Relaxed structures: P21/c Sr2B2O5(101) on P-31m BaSb2O6(10-11)

1 cell of Sr2B2O5(101) on 2 of BaSb2O6(10-11), with [010] along [1-210]; the film is strained by +1.6% and −0.4% in the plane and −0.8% along its normal. The learned potential PET-MAD placed the film on the substrate, for up to three pairs of terminations. DFT then relaxed up to 6 Å on each side of the interface, with the rest of the substrate held and the rest of the film rigid, and the same atoms of each slab alone.

The interface (24 B, 12 Ba, 132 O, 24 Sb and 24 Sr atoms), relaxed in r2SCAN+rVV10:
216
Lattice="5.3134 0 0 0 14.7421 0 0 0 51.84" pbc="T T F"
O 0.386 1.651 6.524
O 3.043 9.022 6.524
O 1.589 4.401 6.562
O 4.246 11.772 6.562
Sb 0.043 3.341 7.237
Sb 2.7 10.712 7.237
O 4.321 5.062 7.269
O 1.664 12.433 7.269
Ba 2.535 0.346 7.557
Ba 5.192 7.717 7.557
O 3.631 2.744 8.072
O 0.975 10.115 8.072
Sb 2.652 4.484 8.223
Sb 5.309 11.855 8.223
O 2.048 6.346 8.676
O 4.705 13.717 8.676
O 1.058 3.458 8.908
O 3.714 10.829 8.908
O 1.651 0.095 10.072
O 3.307 4.647 10.11
O 4.308 7.466 10.072
O 0.65 12.018 10.11
Sb 2.656 6.458 10.593
Sb 5.312 13.829 10.593
O 4.298 0.771 10.928
O 1.642 8.143 10.928
Ba 5.271 3.263 11.274
Ba 2.615 10.634 11.274
O 1.021 5.729 11.495
O 3.678 13.1 11.495
Sb 2.657 0.045 11.81
Sb 0 7.416 11.81
O 2.042 1.878 12.309
O 3.678 6.394 12.326
O 4.699 9.249 12.309
O 1.021 13.765 12.326
O 3.271 0.127 13.708
O 4.292 2.982 13.69
O 0.615 7.498 13.708
O 1.636 10.353 13.69
Sb 2.657 1.96 14.206
Sb 0 9.331 14.206
O 1.636 3.647 14.522
O 4.292 11.018 14.522
Ba 2.657 6.124 14.806
Ba 0 13.495 14.806
O 1.021 1.231 15.089
O 3.678 8.602 15.089
Sb 0 2.917 15.405
Sb 2.657 10.289 15.405
O 3.678 1.896 15.921
O 4.699 4.751 15.903
O 1.021 9.267 15.921
O 2.042 12.122 15.903
O 0.615 3 17.303
O 1.636 5.854 17.285
O 3.271 10.371 17.303
O 4.292 13.226 17.285
Sb 0 4.833 17.801
Sb 2.657 12.204 17.801
O 4.292 6.519 18.117
O 1.636 13.89 18.117
Ba 2.657 1.626 18.4
Ba 0 8.997 18.4
O 3.678 4.104 18.684
O 1.021 11.475 18.684
Sb 2.657 5.79 19
Sb 0 13.161 19
O 4.699 0.252 19.498
O 1.021 4.768 19.516
O 2.042 7.623 19.498
O 3.678 12.139 19.516
O 1.636 1.356 20.88
O 3.271 5.872 20.897
O 4.292 8.727 20.88
O 0.615 13.243 20.897
Sb 0 0.334 21.396
Sb 2.657 7.705 21.396
O 4.295 2.017 21.731
O 1.641 9.389 21.715
Ba 5.288 4.516 22.035
Ba 2.636 11.874 22.031
O 1.04 6.985 22.313
O 3.702 14.361 22.34
Sb 2.654 1.306 22.608
Sb 0.003 8.671 22.593
O 1.037 0.253 23.093
O 2.034 3.135 23.067
O 3.696 7.626 23.088
O 4.71 10.505 23.061
O 3.185 1.393 24.546
O 4.227 4.297 24.486
O 0.57 8.746 24.509
O 1.61 11.611 24.497
Sb 2.601 3.277 24.979
Sb 5.289 10.604 24.97
O 1.565 4.914 25.282
O 4.26 12.237 25.321
Ba 2.625 7.218 25.418
Ba 5.233 14.559 25.402
O 3.643 9.857 25.846
O 0.951 2.561 25.895
Sb 5.215 4.343 26.282
Sb 2.595 11.625 26.293
O 4.841 6.201 26.549
O 2.174 13.465 26.594
O 3.601 3.212 26.696
O 0.978 10.495 26.698
Sr 2.184 1.113 27.62
Sr 4.964 8.516 27.691
O 5.174 0.361 28.187
O 0.429 4.148 28.236
O 3.202 11.203 28.197
O 2.764 7.709 28.26
O 4.936 12.797 28.749
B 4.388 14.112 28.714
B 1.739 4.152 28.751
B 1.944 6.767 28.817
B 4.455 11.475 28.775
O 2.385 5.413 28.859
O 2.301 3.028 29.191
O 3.228 14.427 29.325
O 0.806 7.192 29.412
O 5.151 10.488 29.362
Sr 2.077 9.416 30.119
Sr 4.221 1.921 30.333
Sr 4.534 5.642 30.347
Sr 1.403 13.307 30.486
O 3.873 7.633 31.625
O 2.922 12.022 31.742
O 0.342 0.456 31.752
B 1.955 3.871 31.812
O 3.313 3.854 31.763
O 2.695 0.792 31.881
B 1.445 1.26 31.876
O 1.151 2.659 31.888
O 1.167 4.981 31.909
B 4.635 8.732 31.899
B 4.089 11.329 31.909
O 3.837 9.93 31.966
O 0.663 8.8 32.101
O 5.261 11.943 32.157
Sr 3.974 13.984 33.196
Sr 2.016 6.947 33.347
Sr 1.571 10.716 33.512
Sr 4.928 3.675 33.662
O 3.62 5.726 34.734
O 2.863 8.899 34.78
O 2.34 0.281 34.941
O 3.318 2.396 34.946
B 4.209 8.933 34.95
O 2.316 12.702 34.873
B 2.157 1.691 35.008
O 0.66 5.611 35.029
B 4.812 6.315 34.968
O 4.995 7.725 35.035
B 1.552 13.817 35.028
O 4.977 10.046 35.107
O 0.965 2.279 35.244
O 0.205 13.856 35.198
Sr 2.27 4.331 36.313
Sr 4.227 12.034 36.463
Sr 4.675 1.062 36.634
Sr 1.319 8.766 36.78
O 2.624 10.814 37.851
O 3.383 13.985 37.898
O 3.926 3.051 37.99
B 4.693 4.165 38.145
O 3.907 5.373 38.06
B 4.089 6.782 38.127
O 2.927 7.486 38.068
O 0.271 10.7 38.148
B 1.433 11.404 38.086
B 2.037 14.022 38.068
O 1.272 0.395 38.228
O 1.248 12.815 38.152
O 0.726 4.202 38.313
O 5.281 7.373 38.359
Sr 3.974 9.421 39.432
Sr 2.016 2.385 39.583
Sr 1.571 6.154 39.749
Sr 4.928 13.855 39.898
O 3.65 1.145 40.901
O 2.884 4.329 40.979
O 2.409 8.154 41.086
B 4.817 1.759 41.154
O 5.01 3.172 41.168
B 4.229 4.389 41.16
B 1.604 9.239 41.242
O 2.343 10.491 41.16
O 0.677 1.081 41.296
B 2.096 11.906 41.27
O 3.223 12.666 41.263
O 4.979 5.494 41.388
O 0.257 9.217 41.391
O 0.874 12.421 41.494
Sr 2.274 14.642 42.687
Sr 4.233 7.459 42.834
Sr 4.564 11.064 42.752
Sr 1.4 3.833 42.924
O 3.2 2.495 43.887
O 4.319 0.428 44.045
O 2.682 5.948 44.114
O 1.171 7.864 44.126
O 3.049 9.433 44.058
B 4.362 1.832 44.198
B 1.728 9.181 44.197
B 1.447 6.498 44.263
O 0.36 5.694 44.426
O 0.816 10.172 44.413
O 3.973 12.89 44.399
B 4.882 13.917 44.395
O 0.129 2.518 44.638
O 0.891 13.745 44.591
Sr 4.017 4.348 45.276
Sr 2.102 11.861 45.322

The strained slab of P21/c Sr2B2O5(101) alone (24 B, 60 O and 24 Sr atoms), relaxed in r2SCAN+rVV10:
108
Lattice="5.3134 0 0 0 14.7421 0 0 0 30.72" pbc="T T F"
Sr 1.485 1.262 6.634
Sr 4.893 8.76 6.635
O 3.465 10.592 7.234
O 2.696 14.106 7.307
O 4.926 0.224 7.525
O 2.808 2.957 7.477
O 3.225 7.428 7.455
B 4.017 13.937 7.514
B 2.14 6.623 7.636
B 1.884 3.935 7.699
B 4.538 11.279 7.696
O 0.566 3.661 7.836
O 2.424 5.258 7.756
O 0.906 7.168 7.798
O 4.592 12.682 7.834
O 0.377 10.607 8.03
Sr 2.2 9.291 8.98
Sr 4.672 5.652 9.059
Sr 4.341 2.05 9.162
Sr 1.301 13.215 9.219
O 2.707 0.685 10.386
O 3.333 3.896 10.507
O 3.928 7.62 10.495
B 1.49 1.205 10.63
O 2.906 12.025 10.588
O 0.358 0.451 10.657
O 1.247 2.623 10.734
B 1.983 3.875 10.653
B 4.68 8.725 10.732
O 3.893 9.937 10.738
B 4.081 11.352 10.743
O 1.176 4.961 10.801
O 0.71 8.788 10.911
O 5.247 11.97 10.999
Sr 3.972 14 12.003
Sr 2.013 6.963 12.153
Sr 1.569 10.732 12.319
Sr 4.926 3.691 12.469
O 3.618 5.743 13.541
O 2.86 8.915 13.586
O 2.337 0.297 13.748
O 2.313 12.718 13.679
B 2.154 1.707 13.815
O 3.316 2.412 13.753
O 0.657 5.627 13.836
B 4.809 6.331 13.775
O 4.993 7.742 13.841
B 4.207 8.949 13.756
B 1.549 13.834 13.835
O 4.975 10.062 13.914
O 0.203 13.872 14.005
O 0.962 2.296 14.051
Sr 2.267 4.347 15.12
Sr 4.224 12.05 15.269
Sr 4.673 1.078 15.441
Sr 1.316 8.782 15.587
O 2.621 10.83 16.658
O 3.381 14.001 16.705
O 3.923 3.068 16.797
O 3.905 5.389 16.866
B 4.087 6.798 16.933
O 2.925 7.503 16.875
B 1.43 11.421 16.893
B 2.034 14.038 16.875
O 1.269 0.411 17.035
B 4.691 4.181 16.952
O 0.269 10.716 16.955
O 1.246 12.831 16.958
O 0.724 4.218 17.12
O 5.278 7.389 17.166
Sr 3.972 9.438 18.239
Sr 2.013 2.401 18.39
Sr 1.569 6.17 18.555
Sr 4.926 13.871 18.705
O 3.648 1.161 19.708
O 2.882 4.345 19.786
O 2.406 8.17 19.893
B 4.815 1.775 19.961
O 5.008 3.188 19.975
B 4.226 4.405 19.966
B 1.602 9.256 20.049
O 2.34 10.507 19.967
O 0.674 1.097 20.102
B 2.093 11.922 20.077
O 3.22 12.682 20.07
O 4.976 5.51 20.195
O 0.254 9.233 20.197
O 0.872 12.437 20.301
Sr 2.271 14.658 21.494
Sr 4.231 7.475 21.641
Sr 4.561 11.08 21.559
Sr 1.398 3.849 21.731
O 3.198 2.512 22.694
O 4.316 0.444 22.852
O 2.68 5.964 22.921
O 1.168 7.88 22.932
O 3.046 9.449 22.865
B 4.36 1.848 23.005
B 1.725 9.197 23.004
B 1.444 6.514 23.07
O 0.358 5.711 23.233
O 0.813 10.188 23.219
O 3.97 12.906 23.206
B 4.88 13.933 23.201
O 0.127 2.534 23.444
O 0.888 13.761 23.398
Sr 4.014 4.364 24.082
Sr 2.1 11.877 24.129
